Relaxed structures from a DFT study of F on O's site in a stack of amorphous Al2O3 between TaN(001) electrodes

They can include metastable forms and reference structures, such as a clean host or a free molecule. Learned potentials proposed many of the starting structures, and made any amorphous part.

A periodic cell (Al74FN65O110Ta65), relaxed in r2SCAN:
315
Lattice="11.2093 0 0 0 11.2093 0 0.1236 -0.2526 26.5632" pbc="T T T"
N 6.24 4.519 0.035
N 9.615 9.664 0.038
N 7.115 0.205 0.129
Ta 1.964 1.446 0.139
Ta 6.52 2.278 0.058
Ta 10.858 3.054 0.084
N 1.839 3.631 0.065
Ta 4.095 4.032 0.113
Ta 8.349 5.061 0.072
Ta 5.805 6.696 0.112
Ta 4.993 11.049 0.117
Ta 9.287 0.627 0.189
Ta 1.462 5.79 0.165
Ta 10.052 7.482 0.17
Ta 3.203 8.206 0.175
Ta 0.513 10.252 0.19
Ta 8.79 2.942 1.98
Ta 10.34 5.455 2.014
N 7.613 9.289 1.992
Ta 4.582 2.033 2.063
Ta 3.392 6.271 2.149
Ta 7.814 7.096 2.114
N 2.581 1.494 2.167
Ta 1.735 3.447 2.235
Ta 6.005 4.389 2.216
Ta 1.043 7.742 2.248
Ta 5.427 8.815 2.198
N 0.572 9.722 2.225
Ta 9.674 9.912 2.185
Ta 2.454 10.642 2.215
N 4.729 10.949 2.172
N 6.767 2.355 2.279
N 10.844 3.319 2.327
N 1.32 5.527 2.319
N 5.605 6.582 2.254
N 9.984 7.638 2.338
N 3.191 8.539 2.253
Ta 6.945 0.175 2.356
N 9.05 0.812 2.352
Ta 11.2 1.17 2.352
N 3.822 4.118 2.395
N 8.167 4.976 2.36
N 10.498 5.409 4.247
Ta 7.314 9.355 4.166
Ta 2.066 1.452 4.287
N 4.296 1.849 4.322
N 8.66 2.782 4.306
Ta 5.734 6.85 4.341
Ta 0.422 10.316 4.294
N 6.156 4.636 4.444
Ta 1.427 5.942 4.431
N 3.616 6.192 4.398
N 7.835 7.137 4.403
Ta 2.962 8.33 4.352
N 2.665 10.544 4.44
Ta 4.939 11.054 4.355
Ta 9.178 0.634 4.522
Ta 6.483 2.408 4.465
N 1.793 3.663 4.519
Ta 4.074 3.963 4.54
Ta 9.967 7.449 4.535
N 0.804 8.122 4.461
N 5.15 8.917 4.477
N 9.516 9.646 4.471
N 7.044 0.286 4.639
Ta 10.775 3.338 4.569
Ta 8.357 4.942 4.581
N 11.198 1.205 4.704
N 7.39 9.272 6.212
N 2.341 1.462 6.518
Ta 8.671 2.957 6.536
Ta 10.295 5.379 6.512
N 1.234 5.687 6.539
N 5.605 6.67 6.521
N 3.274 8.524 6.467
N 0.408 10.067 6.548
Ta 4.432 2.082 6.609
N 6.642 2.203 6.613
N 3.834 4.264 6.632
Ta 3.322 6.383 6.585
Ta 1.055 7.952 6.636
N 4.811 11.065 6.624
N 10.829 3.177 6.66
Ta 6.041 4.431 6.717
N 8.11 5.057 6.74
Ta 7.828 7.248 6.691
N 10.06 7.584 6.718
N 9.177 0.74 6.764
Ta 1.768 3.567 6.799
Ta 5.389 8.915 6.784
Ta 9.411 9.713 6.791
Ta 2.582 10.526 6.822
Ta 7.04 0.067 6.904
Ta 0.217 1.028 6.922
Ta 1.452 5.855 8.631
Ta 5.746 6.859 8.615
Ta 6.408 2.571 8.671
Ta 10.999 3.335 8.721
Ta 3.087 8.528 8.673
Ta 3.919 4.218 8.756
Ta 8.096 5.28 8.796
N 3.571 6.374 8.77
Ta 9.691 7.686 8.814
Ta 0.554 10.291 8.774
Ta 8.994 0.575 8.901
Ta 2.15 1.718 8.852
N 4.342 2.01 8.875
N 8.611 2.975 8.903
N 10.407 5.468 8.872
N 0.907 8.026 8.936
Ta 4.97 10.995 8.855
N 1.831 3.816 9.04
N 6.037 4.693 8.969
Ta 7.359 9.378 9.028
N 6.944 0.396 9.137
N 5.189 8.882 9.055
N 9.615 9.8 9.079
N 2.698 10.719 9.113
N 11.165 1.188 9.153
N 7.586 7.174 9.653
Al 8.895 3.048 10.822
O 1.177 5.958 10.842
O 9.257 1.253 10.942
F 6.319 2.76 10.924
O 10.717 3.417 10.871
O 8.625 4.916 10.901
Al 10.529 5.458 10.903
O 10.25 7.397 10.885
Al 0.913 7.955 10.869
O 2.923 8.511 10.946
O 1.733 1.696 11.012
O 3.799 4.481 10.959
O 0.855 9.928 11.038
Al 2.765 10.437 11.013
O 4.595 10.897 10.991
Al 11.114 1.513 11.077
O 7.496 9.349 11.179
Al 7.206 7.627 11.307
Al 5.031 3.605 11.819
Al 2.409 5.134 11.877
O 5.641 7.67 12.134
Al 3.92 7.806 12.291
Al 5.259 0.54 12.352
O 4.31 2.111 12.463
O 2.644 0.005 12.65
O 7.086 0.386 12.601
Al 2.464 1.903 12.623
O 8.495 3.166 12.592
O 11.129 0.642 12.736
O 10.262 5.675 12.717
O 0.631 8.022 12.704
Al 8.073 10.062 12.656
Al 8.594 5.04 12.773
O 7.988 6.919 12.763
Al 10.022 7.524 12.839
O 9.727 9.436 12.788
Al 0.211 10.026 12.765
O 1.948 3.801 12.94
O 2.85 6.526 12.881
O 5.836 4.572 12.974
Al 8.008 1.698 13.356
O 3.357 8.841 13.622
Al 6.517 7.615 13.739
Al 1.913 7.842 13.93
O 4.899 0.02 14.049
O 7.49 9.089 14.129
Al 3.246 10.497 14.133
O 1.704 1.761 14.327
Al 11.014 1.278 14.384
O 6.681 2.278 14.422
Al 6.55 4.032 14.416
O 1.047 9.709 14.438
O 9.083 0.796 14.452
O 8.107 4.872 14.477
Al 1.237 3.811 14.61
O 5.188 7.317 14.696
O 10.772 2.982 14.792
O 9.954 7.589 14.756
Al 5.633 1.105 15.23
O 1.564 7.146 15.503
Al 8.502 8.351 15.455
Al 11.052 6.544 15.764
O 2.816 11.051 15.757
Al 2.646 1.689 15.932
O 2.461 3.53 15.882
Al 8.578 0.202 16.033
O 11.207 0.469 15.993
O 4.438 2.114 16.011
O 6.085 4.701 16.023
O 7.429 7.018 16.009
Al 10.182 4.024 16.093
Al 1.204 10.371 16.091
Al 7.895 5.266 16.242
O 3.87 5.618 16.173
Al 5.424 6.487 16.15
O 6.779 0.269 16.294
Al 4.119 3.9 16.527
O 8.458 3.569 16.618
O 8.823 9.734 16.565
O 9.618 5.69 16.659
Al 2.494 6.342 16.831
O 9.239 1.153 17.372
O 1.776 1.498 17.502
Al 11.124 1.539 17.493
O 11.16 7.266 17.504
O 10.949 3.335 17.568
O 0.97 9.747 17.746
O 5.497 7.054 17.815
Al 8.174 2.45 17.907
O 2.923 7.682 17.906
Al 6.159 0.244 18.016
O 6.481 2.038 18.18
O 1.916 5.323 18.18
O 4.215 3.845 18.27
Al 9.69 6.522 18.317
O 4.875 10.375 18.319
Al 1.264 8.076 18.365
Al 8.7 9.677 18.389
O 8.532 7.94 18.458
O 8.025 5.619 18.634
Al 0.54 4.402 18.724
Al 6.99 7.115 18.713
O 7.475 10.817 19.041
Al 2.373 1.576 19.184
Al 4.349 7.545 19.223
O 11.146 1.076 19.259
Al 5.376 2.917 19.332
Al 0.505 10.548 19.341
O 4.138 1.538 19.431
O 10.096 9.794 19.374
O 8.788 2.919 19.511
O 1.702 3.253 19.54
Al 3.097 4.642 19.503
O 10.631 5.557 19.546
O 2.244 -0.178 19.627
Al 3.936 10.424 19.757
O 6.264 4.333 20.009
Al 7.98 4.464 20.005
O 6.147 7.903 20.008
O 4.07 6.007 20.068
O 1.111 7.741 20.062
O 3.5 8.768 20.298
Al 9.915 1.799 20.42
Al 7.384 0.098 20.887
O 6.351 1.789 20.913
O 4.061 3.587 20.878
O 9.162 0.388 21.102
O 1.652 5.13 21.107
Al 0.189 6.484 21.105
O 0.546 10.084 21.134
Al 9.823 9.661 21.18
O 4.644 -0.151 21.262
O 2.34 1.632 21.332
Al 4.288 1.7 21.279
O 10.823 3.007 21.322
Al 5.115 5.045 21.272
Al 1.425 3.285 21.373
Al 2.01 8.654 21.38
O 7.886 9.497 21.377
O 10.178 7.822 21.484
O 8.424 4.968 21.583
Al 6.754 8.054 21.713
Al 1.616 0.108 21.905
O 5.939 6.42 22.048
Al 9.656 3.966 22.422
O 10.829 5.355 22.624
O 1.501 7.363 22.571
O 2.61 10.034 22.617
O 6.851 0.128 22.719
O 8.5 2.601 22.715
Al 6.625 2.305 22.761
O 5.398 8.742 22.762
Al 5.218 10.501 22.84
O 6.114 4.135 22.876
Al 1.984 5.381 22.927
O 7.962 7.297 22.908
O 0.422 0.813 22.985
O 4.793 1.864 22.965
O 1.752 3.541 23.099
O 3.771 5.632 23.068
Al 7.372 5.602 23.062
Al 9.555 7.884 23.137
O 9.809 9.73 23.118
Al 4.705 7.224 23.483
Al 8.188 10.511 23.543
Al 0.991 2.202 24.017
Al 4.88 4.58 24.179
O 8.733 4.909 24.237
Al 10.863 10.925 24.158
O 10.626 3.076 24.353
Al 10.619 5.35 24.442
Al 1.223 7.683 24.445
O 4.508 10.875 24.434
O 9.17 0.491 24.47
Al 8.772 2.307 24.472
O 5.79 6.205 24.55
O 10.509 7.264 24.485
O 3.226 8.127 24.501
Al 2.835 9.997 24.48
O 2.448 1.287 24.566
Al 4.18 1.679 24.58
O 6.912 2.1 24.574
O 1.345 5.794 24.57
O 7.553 9.326 24.587
O 0.943 9.611 24.559
N 0.154 0.724 25.748
N 10.658 5.043 26.314
N 8.798 2.569 26.355
N 8.055 6.939 26.428
N 4.397 1.6 26.451
N 3.752 5.879 26.532
N 1.157 7.751 26.483
N 5.393 8.601 26.518
Ta 7.501 8.976 26.458
N 2.847 10.253 26.468

A periodic cell (Al74FN65O110Ta65), relaxed in r2SCAN:
315
Lattice="11.2093 0 0 0 11.2093 0 0.1236 -0.2526 26.5632" pbc="T T T"
N 1.837 3.637 0.043
N 7.114 0.214 0.139
Ta 1.962 1.449 0.125
Ta 6.517 2.283 0.052
Ta 10.859 3.056 0.079
Ta 4.108 4.014 0.103
N 6.233 4.538 0.059
Ta 8.362 5.057 0.078
Ta 5.739 6.714 0.126
N 9.612 9.677 0.064
Ta 4.991 11.077 0.106
Ta 9.299 0.633 0.197
Ta 1.453 5.788 0.159
Ta 10.035 7.467 0.183
Ta 3.235 8.228 0.174
Ta 0.514 10.248 0.195
Ta 8.777 2.987 1.979
Ta 10.368 5.473 2.016
N 7.598 9.348 1.999
N 2.58 1.501 2.146
Ta 4.583 2.026 2.051
Ta 3.386 6.286 2.147
Ta 1.724 3.445 2.224
Ta 6.004 4.388 2.233
Ta 7.778 7.156 2.184
Ta 5.426 8.809 2.187
N 0.577 9.729 2.231
Ta 9.678 9.922 2.219
Ta 2.463 10.641 2.206
N 4.745 10.945 2.171
N 9.05 0.855 2.344
Ta 11.203 1.178 2.342
N 6.773 2.385 2.304
N 10.83 3.329 2.323
N 1.336 5.531 2.316
N 5.589 6.57 2.266
Ta 1.052 7.749 2.267
N 9.982 7.659 2.331
N 3.191 8.544 2.262
Ta 6.938 0.219 2.364
N 3.822 4.123 2.365
N 8.161 5.025 2.351
N 10.551 5.427 4.247
Ta 7.31 9.357 4.176
Ta 2.056 1.433 4.268
N 4.245 1.848 4.264
Ta 0.442 10.302 4.303
N 8.646 2.833 4.446
Ta 1.451 5.952 4.436
N 3.616 6.174 4.409
Ta 5.709 6.789 4.356
Ta 2.981 8.328 4.369
N 2.675 10.532 4.433
Ta 4.941 11.073 4.404
Ta 9.188 0.574 4.457
Ta 6.424 2.378 4.509
N 1.803 3.652 4.472
Ta 4.058 3.958 4.496
N 6.174 4.614 4.481
Ta 8.391 5.053 4.527
N 7.79 7.183 4.479
Ta 9.924 7.441 4.494
N 0.795 8.098 4.462
N 5.172 8.893 4.463
N 9.523 9.628 4.484
N 7.068 0.304 4.647
Ta 10.755 3.351 4.575
N 11.179 1.2 4.689
N 7.421 9.277 6.215
N 2.328 1.421 6.487
Ta 4.445 2.052 6.548
Ta 10.277 5.308 6.517
N 1.231 5.684 6.535
N 3.303 8.513 6.481
N 0.415 10.052 6.542
N 10.94 3.139 6.618
Ta 3.334 6.375 6.621
N 5.584 6.727 6.578
Ta 1.067 7.953 6.632
N 4.82 11.054 6.601
N 6.67 2.301 6.699
Ta 8.771 2.989 6.7
Ta 1.834 3.529 6.724
N 3.851 4.245 6.664
Ta 6.032 4.511 6.743
N 8.086 5.056 6.663
Ta 7.794 7.231 6.738
N 10.042 7.537 6.677
N 9.185 0.737 6.762
Ta 5.428 8.931 6.796
Ta 9.421 9.699 6.804
Ta 2.603 10.505 6.827
Ta 7.047 0.082 6.887
Ta 0.216 0.99 6.918
Ta 1.419 5.817 8.62
Ta 10.953 3.283 8.705
Ta 5.686 6.568 8.698
Ta 3.112 8.492 8.686
Ta 2.12 1.708 8.827
N 4.363 2.001 8.822
Ta 6.395 2.646 8.765
Ta 4.04 4.238 8.839
Ta 7.98 5.085 8.823
N 10.382 5.435 8.846
N 3.502 6.341 8.806
Ta 9.699 7.68 8.798
Ta 0.578 10.256 8.779
Ta 4.987 10.995 8.844
Ta 9.001 0.52 8.92
N 8.645 2.91 8.927
N 1.864 3.807 8.895
N 0.9 8.002 8.927
N 5.187 8.784 8.984
Ta 7.336 9.35 8.995
N 6.951 0.398 9.094
N 11.177 1.134 9.143
N 9.617 9.755 9.082
N 2.713 10.697 9.1
N 7.633 7.112 9.556
N 5.977 4.585 9.787
O 10.748 3.378 10.842
O 1.149 5.937 10.825
O 9.298 1.197 10.936
Al 8.929 2.986 10.856
O 8.637 4.848 10.885
Al 10.5 5.427 10.891
O 10.236 7.374 10.862
Al 0.894 7.93 10.861
O 2.942 8.518 10.934
O 1.761 1.719 10.983
F 6.485 2.416 11.002
O 3.712 4.485 10.975
O 0.864 9.917 11.027
Al 2.804 10.449 11.005
O 4.644 10.933 10.956
Al 11.156 1.48 11.076
O 7.476 9.281 11.135
Al 7.203 7.552 11.219
Al 5.283 3.814 11.519
Al 2.378 5.152 11.901
O 5.626 7.613 12.055
Al 5.337 0.696 12.251
O 4.399 2.264 12.343
Al 3.915 7.802 12.287
O 2.697 0.06 12.608
O 7.147 0.351 12.592
Al 2.567 1.995 12.566
O 8.602 3.117 12.621
Al 8.048 10.005 12.615
O 11.149 0.612 12.728
O 10.222 5.649 12.694
O 7.985 6.9 12.706
O 0.612 8.007 12.684
Al 0.183 9.998 12.748
O 6.149 4.6 12.821
Al 8.527 5.004 12.751
Al 9.997 7.486 12.822
O 9.705 9.403 12.755
O 1.92 3.819 12.943
O 2.824 6.553 12.885
Al 8.063 1.657 13.355
Al 6.514 7.58 13.643
O 3.373 8.872 13.606
Al 1.891 7.905 13.934
O 4.947 0.109 13.963
O 7.471 9.039 14.101
Al 3.339 10.552 14.066
O 1.75 1.775 14.294
Al 11.064 1.266 14.367
O 6.728 2.277 14.394
Al 6.596 4.026 14.367
O 1.02 9.667 14.421
O 9.129 0.777 14.464
O 8.159 4.862 14.499
Al 1.251 3.797 14.613
O 5.218 7.261 14.633
O 9.931 7.562 14.742
O 10.803 2.957 14.807
Al 5.669 1.124 15.199
Al 8.475 8.319 15.44
O 1.563 7.158 15.495
O 2.85 11.042 15.697
Al 11.051 6.536 15.752
Al 2.679 1.69 15.9
O 2.493 3.534 15.87
Al 8.596 0.182 16.023
O 11.256 0.458 15.976
O 4.468 2.112 15.995
O 6.076 4.672 15.971
Al 10.184 4.017 16.075
Al 5.448 6.49 16.125
O 7.418 6.992 16.057
Al 1.244 10.354 16.058
Al 7.9 5.242 16.248
O 3.888 5.631 16.163
O 6.793 0.265 16.275
Al 4.16 3.907 16.497
O 8.81 9.707 16.549
O 8.465 3.551 16.627
O 9.625 5.677 16.664
Al 2.502 6.343 16.808
O 9.265 1.127 17.365
O 1.812 1.493 17.478
Al 11.155 1.532 17.464
O 11.159 7.266 17.496
O 10.962 3.325 17.555
O 0.998 9.745 17.728
O 5.493 7.054 17.799
Al 8.196 2.422 17.903
O 2.927 7.679 17.896
Al 6.17 0.232 17.995
O 6.499 2.022 18.177
O 4.244 3.845 18.248
O 1.929 5.322 18.163
Al 9.694 6.515 18.309
O 4.881 10.372 18.313
Al 1.268 8.071 18.35
Al 8.71 9.666 18.374
O 8.542 7.932 18.471
O 8.024 5.609 18.627
Al 0.551 4.399 18.701
Al 6.993 7.111 18.689
O 7.484 10.807 19.03
O 11.176 1.074 19.238
Al 2.387 1.576 19.162
Al 4.35 7.541 19.206
Al 5.392 2.909 19.314
Al 0.522 10.543 19.319
O 4.15 1.543 19.425
O 10.109 9.795 19.356
O 8.802 2.908 19.506
O 1.72 3.256 19.525
Al 3.118 4.635 19.466
O 10.638 5.548 19.536
O 2.257 -0.174 19.627
Al 3.945 10.417 19.752
O 6.27 4.321 20.01
Al 7.987 4.453 19.992
O 6.153 7.89 19.997
O 4.074 6.003 20.055
O 1.116 7.738 20.051
O 3.506 8.763 20.294
Al 9.94 1.789 20.396
Al 7.396 0.098 20.876
O 6.367 1.784 20.912
O 4.06 3.591 20.871
O 9.177 0.386 21.086
O 1.643 5.138 21.107
Al 0.192 6.477 21.086
O 0.552 10.082 21.119
Al 9.834 9.66 21.164
O 4.647 -0.15 21.258
O 2.351 1.635 21.333
Al 4.294 1.703 21.269
O 10.842 2.996 21.31
Al 5.116 5.046 21.258
Al 1.448 3.292 21.358
Al 2.011 8.65 21.371
O 7.893 9.496 21.374
O 10.185 7.819 21.474
O 8.433 4.955 21.574
Al 6.759 8.048 21.7
Al 1.622 0.108 21.886
O 5.943 6.415 22.05
Al 9.674 3.95 22.396
O 10.82 5.351 22.624
O 1.502 7.365 22.572
O 2.607 10.031 22.61
O 6.86 0.124 22.719
O 8.512 2.6 22.719
Al 6.634 2.307 22.757
O 5.406 8.741 22.757
Al 5.226 10.5 22.831
O 6.125 4.137 22.88
Al 1.98 5.39 22.921
O 7.968 7.291 22.899
O 0.428 0.808 22.976
O 4.803 1.872 22.955
Al 7.388 5.592 23.046
O 1.754 3.548 23.091
O 3.769 5.636 23.063
Al 9.562 7.883 23.125
O 9.817 9.729 23.109
Al 4.704 7.226 23.477
Al 8.195 10.501 23.538
Al 0.994 2.206 23.995
Al 10.868 10.923 24.15
Al 4.88 4.586 24.17
O 8.724 4.919 24.257
O 10.628 3.064 24.357
Al 10.606 5.358 24.437
Al 1.222 7.685 24.449
O 4.504 10.881 24.419
O 9.174 0.483 24.474
Al 8.78 2.302 24.473
O 10.499 7.268 24.491
O 3.226 8.131 24.503
Al 2.833 9.996 24.468
O 2.445 1.291 24.555
Al 4.178 1.673 24.561
O 6.921 2.104 24.574
O 1.338 5.797 24.569
O 5.763 6.217 24.569
O 7.574 9.319 24.597
O 0.942 9.607 24.561
N 0.152 0.712 25.749
N 10.654 5.039 26.308
N 4.393 1.608 26.432
N 8.799 2.562 26.364
N 3.721 5.87 26.537
N 8.008 6.931 26.503
N 1.162 7.742 26.493
N 5.399 8.635 26.5
Ta 7.497 8.98 26.468
N 2.846 10.261 26.459
